Relaxed structures: Pnma Cr3C(010) on P21/c La2SiO5(010)

5 cells of Cr3C(010) on 2 of La2SiO5(010), with [101] along [001]; the film is strained by +4.0% and +2.2% in the plane and −2.8% along its normal. The learned potential PET-MAD placed the film on the substrate, for up to three pairs of terminations. DFT then relaxed up to 6 Å on each side of the interface, with the rest of the substrate held and the rest of the film rigid, and the same atoms of each slab alone.

The strained slab of Pnma Cr3C(010) alone (40 C and 120 Cr atoms), relaxed in r2SCAN+rVV10:
160
Lattice="7.0117 0 0 1.0877 17.5877 0 0 0 25.6" pbc="T T F"
Cr 2.633 0.719 7.046
Cr 0.178 1.944 7.035
Cr 5.656 4.237 7.046
Cr 3.2 5.463 7.035
Cr 1.666 7.755 7.046
Cr 6.223 8.98 7.035
Cr 4.689 11.272 7.045
Cr 2.234 12.496 7.035
Cr 7.709 14.79 7.046
Cr 5.255 16.014 7.035
Cr 5.099 0.648 7.939
Cr 3.621 3.043 7.935
Cr 1.109 4.165 7.939
Cr 6.644 6.561 7.935
Cr 4.132 7.683 7.939
Cr 2.654 10.078 7.935
Cr 7.153 11.2 7.939
Cr 5.677 13.595 7.935
Cr 3.165 14.717 7.939
Cr 1.687 17.113 7.935
C 1.817 2.289 8.01
C 5.552 2.552 8.013
C 4.839 5.806 8.01
C 1.562 6.069 8.013
C 0.85 9.324 8.01
C 4.584 9.587 8.013
C 3.872 12.841 8.011
C 7.608 13.104 8.013
C 6.894 16.359 8.01
C 3.617 16.621 8.013
Cr 2.709 0.762 9.211
Cr 0.167 1.878 9.218
Cr 5.731 4.279 9.211
Cr 3.189 5.396 9.218
Cr 1.741 7.797 9.211
Cr 6.211 8.913 9.218
Cr 4.764 11.314 9.212
Cr 2.222 12.43 9.218
Cr 7.786 14.832 9.211
Cr 5.244 15.948 9.218
Cr 2.264 3.108 9.95
Cr 5.286 6.626 9.95
Cr 1.297 10.143 9.95
Cr 4.319 13.661 9.95
Cr 7.341 17.178 9.95
Cr 4.817 1.993 9.955
Cr 0.828 5.511 9.955
Cr 3.85 9.028 9.955
Cr 6.872 12.546 9.955
Cr 2.882 16.063 9.955
Cr 1.333 0.832 11.216
C 6.299 1.26 11.197
C 3.186 1.707 11.189
Cr 6.909 3.239 11.231
Cr 4.355 4.35 11.216
C 2.31 4.777 11.197
C 6.208 5.225 11.189
Cr 2.919 6.757 11.231
Cr 7.378 7.867 11.216
C 5.332 8.295 11.197
C 2.219 8.742 11.189
Cr 5.941 10.274 11.231
Cr 3.388 11.385 11.216
C 1.342 11.812 11.197
C 5.241 12.26 11.189
Cr 1.952 13.792 11.231
Cr 6.41 14.902 11.216
C 4.365 15.33 11.197
C 1.252 15.777 11.189
Cr 4.974 17.309 11.231
Cr 4.79 2.016 12.444
Cr 2.261 3.117 12.444
Cr 0.801 5.533 12.444
Cr 5.283 6.635 12.444
Cr 3.823 9.051 12.444
Cr 1.294 10.152 12.444
Cr 6.845 12.568 12.444
Cr 4.316 13.67 12.444
Cr 2.856 16.086 12.444
Cr 7.338 17.187 12.444
Cr 2.682 0.742 13.158
Cr 0.154 1.841 13.16
Cr 5.704 4.26 13.158
Cr 3.177 5.359 13.16
Cr 1.715 7.778 13.158
Cr 6.199 8.876 13.16
Cr 4.737 11.295 13.158
Cr 2.209 12.394 13.16
Cr 7.759 14.813 13.158
Cr 5.231 15.911 13.16
Cr 5.076 0.611 14.358
C 1.766 2.161 14.409
C 5.657 2.595 14.41
Cr 3.63 2.995 14.373
Cr 1.086 4.128 14.358
C 4.788 5.678 14.409
C 1.668 6.113 14.41
Cr 6.652 6.513 14.373
Cr 4.109 7.646 14.358
C 0.799 9.196 14.409
C 4.69 9.631 14.41
Cr 2.662 10.031 14.373
Cr 7.131 11.163 14.358
C 3.821 12.713 14.409
C 7.712 13.148 14.41
Cr 5.685 13.548 14.373
Cr 3.141 14.681 14.358
C 6.843 16.231 14.409
C 3.723 16.666 14.41
Cr 1.695 17.066 14.373
Cr 2.694 0.754 15.63
Cr 0.135 1.848 15.631
Cr 5.716 4.271 15.63
Cr 3.157 5.365 15.631
Cr 1.727 7.789 15.63
Cr 6.179 8.883 15.631
Cr 4.749 11.306 15.63
Cr 2.19 12.4 15.631
Cr 7.771 14.824 15.63
Cr 5.212 15.918 15.631
Cr 4.769 2.005 16.38
Cr 2.214 3.114 16.386
Cr 0.779 5.522 16.38
Cr 5.236 6.632 16.386
Cr 3.801 9.04 16.38
Cr 1.246 10.149 16.386
Cr 6.823 12.557 16.38
Cr 4.269 13.667 16.386
Cr 2.834 16.075 16.38
Cr 7.291 17.184 16.386
Cr 1.312 0.831 17.634
C 6.369 1.313 17.581
C 3.118 1.602 17.592
Cr 6.865 3.23 17.64
Cr 4.334 4.348 17.634
C 2.379 4.831 17.581
C 6.14 5.12 17.592
Cr 2.876 6.748 17.64
Cr 7.356 7.866 17.634
C 5.401 8.348 17.581
C 2.15 8.637 17.592
Cr 5.898 10.266 17.64
Cr 3.367 11.383 17.634
C 1.412 11.866 17.581
C 5.172 12.155 17.592
Cr 1.909 13.783 17.64
Cr 6.389 14.901 17.634
C 4.434 15.383 17.581
C 1.183 15.672 17.592
Cr 4.931 17.301 17.64
Cr 4.747 2.099 18.504
Cr 2.138 3.139 18.5
Cr 0.757 5.617 18.504
Cr 5.161 6.656 18.5
Cr 3.779 9.134 18.504
Cr 1.171 10.174 18.5
Cr 6.802 12.652 18.504
Cr 4.193 13.691 18.5
Cr 2.812 16.169 18.504
Cr 7.216 17.209 18.5

The interface (40 C, 120 Cr, 40 La, 100 O and 20 Si atoms), relaxed in r2SCAN+rVV10:
320
Lattice="7.0117 0 0 1.0877 17.5877 0 0 0 44.8" pbc="T T F"
O 6.731 3.738 6.761
O 3.769 12.532 6.761
O 6.83 1.078 7.548
O 3.867 9.871 7.548
O 1.026 7.808 7.557
La 5.91 8.633 7.604
O 5.076 16.602 7.557
La 2.948 17.427 7.604
La 0.918 5.48 7.808
La 4.968 14.274 7.808
Si 6.632 2.646 7.915
Si 3.67 11.44 7.915
O 5.764 6.298 7.993
O 2.802 15.091 7.993
O 3.266 5.423 8.345
O 7.315 14.217 8.345
O 5.292 2.623 8.914
O 2.33 11.416 8.914
O 0.806 3.132 8.973
O 4.856 11.926 8.973
Si 4.555 6.111 9.062
Si 1.593 14.904 9.062
La 5.159 0.142 9.24
La 2.197 8.936 9.24
O 2.796 0.94 9.361
O 6.845 9.734 9.361
O 4.349 7.703 9.475
O 1.387 16.497 9.475
La 3.096 3.392 9.754
La 7.146 12.186 9.754
O 4.907 5.214 10.363
O 1.329 5.254 10.398
O 1.945 14.008 10.363
O 5.379 14.048 10.398
La 6.537 3.397 11.12
La 3.575 12.191 11.12
La 1.575 0.075 11.305
O 6.346 0.999 11.282
O 0.948 7.767 11.257
La 5.625 8.869 11.305
O 3.384 9.793 11.282
O 4.997 16.561 11.257
O 1.717 2.571 11.733
Si 1.122 6.204 11.678
O 5.767 11.365 11.733
Si 5.171 14.997 11.678
O 4.192 3.191 11.997
O 1.23 11.985 11.997
O 6.881 5.59 12.537
O 3.919 14.383 12.537
Si 2.915 2.626 12.841
O 2.348 6.218 12.787
Si 6.964 11.42 12.841
O 6.398 15.012 12.787
O 3.111 1.05 13.249
O 4.709 7.8 13.204
La 2.444 8.693 13.191
O 7.161 9.844 13.249
O 1.747 16.594 13.204
La 6.494 17.486 13.191
La 4.545 5.372 13.411
La 1.583 14.166 13.411
O 2.676 3.582 14.112
O 6.726 12.375 14.112
O 6.182 3.582 14.151
O 3.22 12.375 14.151
La 1.04 5.372 14.852
La 5.089 14.166 14.852
O 6.617 1.05 15.013
O 3.655 9.844 15.013
O 1.203 7.8 15.058
La 5.95 8.693 15.072
O 5.253 16.594 15.058
La 2.988 17.486 15.072
Si 6.421 2.626 15.422
Si 3.459 11.42 15.422
O 5.854 6.218 15.476
O 2.892 15.012 15.476
O 3.375 5.59 15.726
O 7.425 14.383 15.726
O 0.674 3.204 16.288
O 4.724 11.998 16.288
O 5.208 2.575 16.537
O 2.246 11.369 16.537
Si 4.641 6.167 16.591
Si 1.679 14.961 16.591
La 5.111 0.101 16.942
La 2.149 8.895 16.942
O 2.846 0.994 16.955
O 4.444 7.744 17
O 6.896 9.788 16.955
O 1.482 16.538 17
La 3.01 3.422 17.161
La 7.06 12.216 17.161
O 1.373 5.212 17.902
O 4.879 5.212 17.863
O 1.917 14.006 17.863
O 5.423 14.006 17.902
La 6.516 3.422 18.603
La 3.554 12.216 18.603
La 1.605 0.101 18.823
O 6.352 0.994 18.809
O 0.938 7.744 18.764
La 5.655 8.895 18.823
O 3.39 9.788 18.809
O 4.988 16.538 18.764
O 1.702 2.575 19.227
Si 1.135 6.167 19.173
O 5.751 11.369 19.227
Si 5.185 14.961 19.173
O 4.18 3.204 19.477
O 1.218 11.998 19.477
O 6.874 5.593 20.017
O 3.897 14.425 20.013
Si 2.918 2.6 20.344
O 2.342 6.219 20.281
Si 6.967 11.386 20.334
O 6.381 15.027 20.295
O 4.725 7.776 20.697
La 2.492 8.71 20.738
O 7.188 9.814 20.72
O 3.094 1.033 20.794
La 4.53 5.347 20.843
La 1.556 14.169 20.843
O 1.749 16.611 20.771
La 6.519 17.532 20.755
O 6.227 3.495 21.543
O 3.271 12.428 21.542
O 2.704 3.57 21.601
O 6.683 12.298 21.621
La 1.001 5.352 22.242
La 5.021 14.162 22.258
O 3.852 9.95 22.44
O 6.765 1.049 22.61
La 5.996 8.653 22.61
O 1.284 7.848 22.653
O 5.265 16.651 22.695
Si 3.456 11.488 22.847
La 2.991 17.443 22.753
Si 6.479 2.66 22.909
O 5.814 6.151 22.904
O 2.798 14.978 23.005
O 3.285 5.563 23.129
O 7.299 14.319 23.069
O 2.051 11.238 23.648
O 0.735 3.35 23.673
O 4.628 12.184 23.773
O 5.154 2.532 23.862
Si 4.529 6.256 23.914
Si 1.511 14.824 23.995
O 4.318 7.823 24.142
La 6.968 11.969 24.424
La 5.226 0.17 24.538
La 3.04 3.371 24.476
La 2.311 8.993 24.461
O 2.831 1.009 24.697
O 6.85 9.583 24.666
O 1.234 16.242 24.703
O 1.586 13.665 25.145
O 4.667 5.359 25.244
Cr 6.495 9.27 26.512
Cr 2.658 0.87 26.592
Cr 0.992 15.033 26.696
Cr 5.648 4.686 26.791
Cr 2.355 12.973 26.81
C 0.558 4.146 26.902
Cr 3.313 5.714 26.885
C 6.954 7.396 26.907
C 3.002 11.002 26.888
Cr 4.78 11.761 26.863
C 6.097 14.362 26.909
C 0.769 0.441 26.958
C 4.491 0.391 26.975
Cr 7.048 2.275 26.983
C 3.857 3.797 27.036
C 3.659 7.671 26.976
C 6.694 11.202 26.959
Cr 1.73 8.182 27.126
C 3.03 14.884 27.087
Cr 4.932 16.029 27.131
Cr 4.668 2.252 27.795
Cr 0.752 5.837 27.817
Cr 3.857 9.404 27.828
Cr 1.358 10.625 27.834
Cr 2.189 3.498 27.881
Cr 5.309 7.079 27.883
Cr 6.932 12.898 27.925
Cr 4.466 13.804 27.896
Cr 7.239 17.538 27.908
Cr 2.669 16.556 27.957
Cr 5.945 10.534 28.708
Cr 2.017 14.101 28.745
Cr 6.545 15.28 28.716
Cr 3.804 0.009 28.804
Cr 1.351 1.271 28.752
Cr 6.86 3.524 28.79
Cr 4.423 4.722 28.771
Cr 2.92 7.016 28.799
Cr 7.396 8.239 28.799
Cr 3.498 11.7 28.782
Cr 5.983 1.278 29.896
Cr 3.476 2.409 29.916
Cr 2.008 4.797 29.897
Cr 6.508 5.926 29.916
Cr 5.041 8.292 29.933
Cr 2.52 9.425 29.864
Cr 1.088 11.805 29.929
Cr 5.59 12.889 29.946
C 3.56 13.39 29.947
C 7.395 13.805 29.947
Cr 4.086 15.358 29.884
C 1.432 2.873 29.983
C 5.285 3.265 30
C 4.471 6.358 29.979
C 1.302 6.776 29.985
C 7.478 9.89 29.968
C 4.352 10.27 29.952
Cr 1.512 16.466 29.961
C 6.492 16.925 29.959
C 3.318 17.347 29.994
Cr 3.901 0.028 31.232
Cr 1.359 1.183 31.205
Cr 6.926 3.557 31.235
Cr 4.396 4.691 31.215
Cr 2.938 7.063 31.231
Cr 7.44 8.215 31.222
Cr 5.969 10.583 31.21
Cr 3.441 11.712 31.219
Cr 1.99 14.099 31.215
Cr 6.449 15.229 31.183
Cr 4.792 2.36 31.919
Cr 2.265 3.459 31.922
Cr 0.803 5.878 31.919
Cr 5.287 6.976 31.922
Cr 3.825 9.395 31.919
Cr 1.297 10.494 31.922
Cr 6.847 12.913 31.919
Cr 4.319 14.012 31.922
Cr 2.858 16.43 31.919
Cr 7.342 17.529 31.922
C 0.85 0.266 33.155
C 4.757 0.701 33.155
Cr 2.718 1.06 33.157
Cr 0.174 2.225 33.156
C 3.872 3.784 33.155
C 0.767 4.218 33.155
Cr 5.74 4.578 33.157
Cr 3.197 5.743 33.156
C 6.894 7.301 33.155
C 3.789 7.736 33.155
Cr 1.751 8.095 33.157
Cr 6.219 9.261 33.156
C 2.905 10.819 33.155
C 6.812 11.253 33.155
Cr 4.773 11.613 33.157
Cr 2.229 12.778 33.156
C 5.927 14.336 33.155
C 2.822 14.771 33.155
Cr 7.795 15.13 33.157
Cr 5.252 16.296 33.156
Cr 4.829 2.362 34.343
Cr 2.249 3.432 34.343
Cr 0.84 5.879 34.343
Cr 5.272 6.949 34.343
Cr 3.862 9.397 34.343
Cr 1.282 10.467 34.343
Cr 6.884 12.914 34.343
Cr 4.304 13.984 34.343
Cr 2.895 16.432 34.343
Cr 7.327 17.502 34.343
Cr 3.905 0.104 35.122
Cr 1.306 1.159 35.126
Cr 6.927 3.622 35.122
Cr 4.328 4.677 35.126
Cr 2.938 7.14 35.122
Cr 7.35 8.194 35.126
Cr 5.96 10.657 35.122
Cr 3.361 11.712 35.126
Cr 1.97 14.175 35.122
Cr 6.383 15.229 35.126
C 1.373 2.818 36.31
C 5.302 3.294 36.296
C 4.395 6.336 36.31
C 1.312 6.811 36.296
C 7.418 9.853 36.31
C 4.334 10.329 36.296
C 3.428 13.371 36.31
C 7.357 13.846 36.296
C 6.45 16.889 36.31
C 3.367 17.364 36.296
Cr 5.986 1.317 36.395
Cr 3.42 2.434 36.376
Cr 1.997 4.835 36.395
Cr 6.442 5.952 36.376
Cr 5.019 8.352 36.395
Cr 2.452 9.469 36.376
Cr 1.029 11.87 36.395
Cr 5.475 12.987 36.376
Cr 4.051 15.387 36.395
Cr 1.485 16.504 36.376
Cr 3.887 0.011 37.535
Cr 1.441 1.165 37.542
Cr 6.909 3.528 37.535
Cr 4.463 4.682 37.542
Cr 2.92 7.046 37.535
Cr 7.485 8.2 37.542
Cr 5.942 10.564 37.535
Cr 3.496 11.717 37.542
Cr 1.952 14.081 37.535
Cr 6.518 15.235 37.542
Cr 6.296 0.17 38.078
Cr 4.567 2.238 38.077
Cr 2.306 3.687 38.078
Cr 0.577 5.756 38.077
Cr 5.328 7.205 38.078
Cr 3.6 9.273 38.077
Cr 1.339 10.723 38.078
Cr 6.622 12.791 38.077
Cr 4.361 14.24 38.078
Cr 2.632 16.308 38.077

The strained slab of Pnma Cr3C(010) alone (40 C and 120 Cr atoms), relaxed in r2SCAN+rVV10:
160
Lattice="7.0117 0 0 1.0877 17.5877 0 0 0 25.6" pbc="T T F"
C 0.942 0.289 7.216
C 4.685 0.572 7.22
Cr 2.746 1.077 7.219
Cr 0.201 2.171 7.202
C 3.965 3.806 7.216
C 0.696 4.09 7.22
Cr 5.768 4.595 7.219
Cr 3.224 5.688 7.202
C 6.987 7.324 7.216
C 3.718 7.607 7.22
Cr 1.778 8.112 7.219
Cr 6.246 9.206 7.202
C 2.997 10.841 7.216
C 6.741 11.125 7.22
Cr 4.801 11.63 7.219
Cr 2.256 12.723 7.202
C 6.019 14.359 7.216
C 2.751 14.642 7.22
Cr 7.823 15.147 7.219
Cr 5.278 16.241 7.202
Cr 4.815 2.296 8.166
Cr 2.299 3.448 8.172
Cr 0.825 5.814 8.167
Cr 5.321 6.966 8.172
Cr 3.847 9.331 8.167
Cr 1.331 10.483 8.172
Cr 6.87 12.849 8.167
Cr 4.353 14.001 8.172
Cr 2.88 16.366 8.167
Cr 7.375 17.518 8.172
Cr 1.42 1.164 9.038
Cr 6.919 3.472 9.035
Cr 4.442 4.682 9.038
Cr 2.93 6.99 9.035
Cr 7.464 8.199 9.038
Cr 5.952 10.507 9.035
Cr 3.475 11.717 9.038
Cr 1.962 14.025 9.035
Cr 6.497 15.234 9.038
Cr 4.985 17.542 9.035
Cr 6.05 1.224 10.215
Cr 3.503 2.331 10.202
Cr 2.06 4.741 10.215
Cr 6.525 5.848 10.203
Cr 5.082 8.259 10.215
Cr 2.536 9.366 10.203
Cr 1.093 11.776 10.215
Cr 5.558 12.883 10.203
Cr 4.115 15.294 10.215
Cr 1.568 16.401 10.203
C 1.471 2.806 10.257
C 5.319 3.197 10.255
C 4.494 6.323 10.257
C 1.329 6.714 10.255
C 7.516 9.841 10.257
C 4.351 10.232 10.255
C 3.526 13.358 10.257
C 7.374 13.749 10.255
C 6.549 16.876 10.257
C 3.384 17.267 10.255
Cr 1.404 1.12 11.49
Cr 6.952 3.499 11.503
Cr 4.426 4.638 11.49
Cr 2.962 7.017 11.503
Cr 7.448 8.155 11.49
Cr 5.985 10.534 11.503
Cr 3.459 11.673 11.49
Cr 1.995 14.052 11.503
Cr 6.481 15.19 11.49
Cr 5.017 17.57 11.503
Cr 4.813 2.307 12.201
Cr 2.285 3.406 12.204
Cr 0.823 5.825 12.201
Cr 5.307 6.924 12.204
Cr 3.845 9.342 12.201
Cr 1.318 10.441 12.204
Cr 6.867 12.86 12.201
Cr 4.34 13.959 12.204
Cr 2.878 16.378 12.201
Cr 7.362 17.476 12.204
C 0.871 0.213 13.438
C 4.777 0.648 13.438
Cr 2.738 1.007 13.439
Cr 0.195 2.173 13.438
C 3.893 3.731 13.438
C 0.788 4.165 13.438
Cr 5.761 4.525 13.439
Cr 3.217 5.69 13.438
C 6.915 7.248 13.438
C 3.81 7.683 13.438
Cr 1.771 8.043 13.439
Cr 6.239 9.208 13.438
C 2.926 10.766 13.438
C 6.832 11.2 13.438
Cr 4.793 11.56 13.439
Cr 2.25 12.725 13.438
C 5.948 14.283 13.438
C 2.842 14.718 13.438
Cr 7.816 15.078 13.439
Cr 5.272 16.243 13.438
Cr 4.85 2.309 14.625
Cr 2.27 3.379 14.626
Cr 0.861 5.826 14.625
Cr 5.292 6.896 14.626
Cr 3.883 9.344 14.625
Cr 1.303 10.414 14.626
Cr 6.905 12.861 14.625
Cr 4.325 13.931 14.626
Cr 2.915 16.379 14.625
Cr 7.347 17.449 14.626
Cr 3.925 0.052 15.405
Cr 1.326 1.107 15.408
Cr 6.948 3.569 15.405
Cr 4.348 4.624 15.408
Cr 2.958 7.087 15.405
Cr 7.371 8.142 15.408
Cr 5.98 10.604 15.405
Cr 3.381 11.659 15.408
Cr 1.991 14.122 15.405
Cr 6.403 15.177 15.408
C 1.394 2.765 16.593
C 5.322 3.241 16.578
C 4.416 6.283 16.593
C 1.333 6.758 16.578
C 7.438 9.801 16.593
C 4.355 10.276 16.578
C 3.449 13.318 16.593
C 7.377 13.793 16.578
C 6.471 16.836 16.593
C 3.388 17.311 16.578
Cr 6.006 1.264 16.677
Cr 3.44 2.381 16.658
Cr 2.017 4.782 16.677
Cr 6.462 5.899 16.658
Cr 5.039 8.3 16.677
Cr 2.473 9.416 16.658
Cr 1.05 11.817 16.677
Cr 5.495 12.934 16.658
Cr 4.072 15.335 16.677
Cr 1.506 16.451 16.658
Cr 1.461 1.112 17.825
Cr 6.93 3.476 17.818
Cr 4.483 4.629 17.825
Cr 2.94 6.993 17.818
Cr 7.506 8.147 17.825
Cr 5.962 10.511 17.818
Cr 3.516 11.664 17.825
Cr 1.973 14.028 17.818
Cr 6.538 15.182 17.825
Cr 4.995 17.546 17.818
Cr 6.316 0.117 18.36
Cr 4.587 2.186 18.359
Cr 2.327 3.635 18.36
Cr 0.598 5.703 18.359
Cr 5.349 7.152 18.36
Cr 3.62 9.221 18.359
Cr 1.359 10.67 18.36
Cr 6.642 12.738 18.359
Cr 4.381 14.187 18.36
Cr 2.653 16.256 18.359
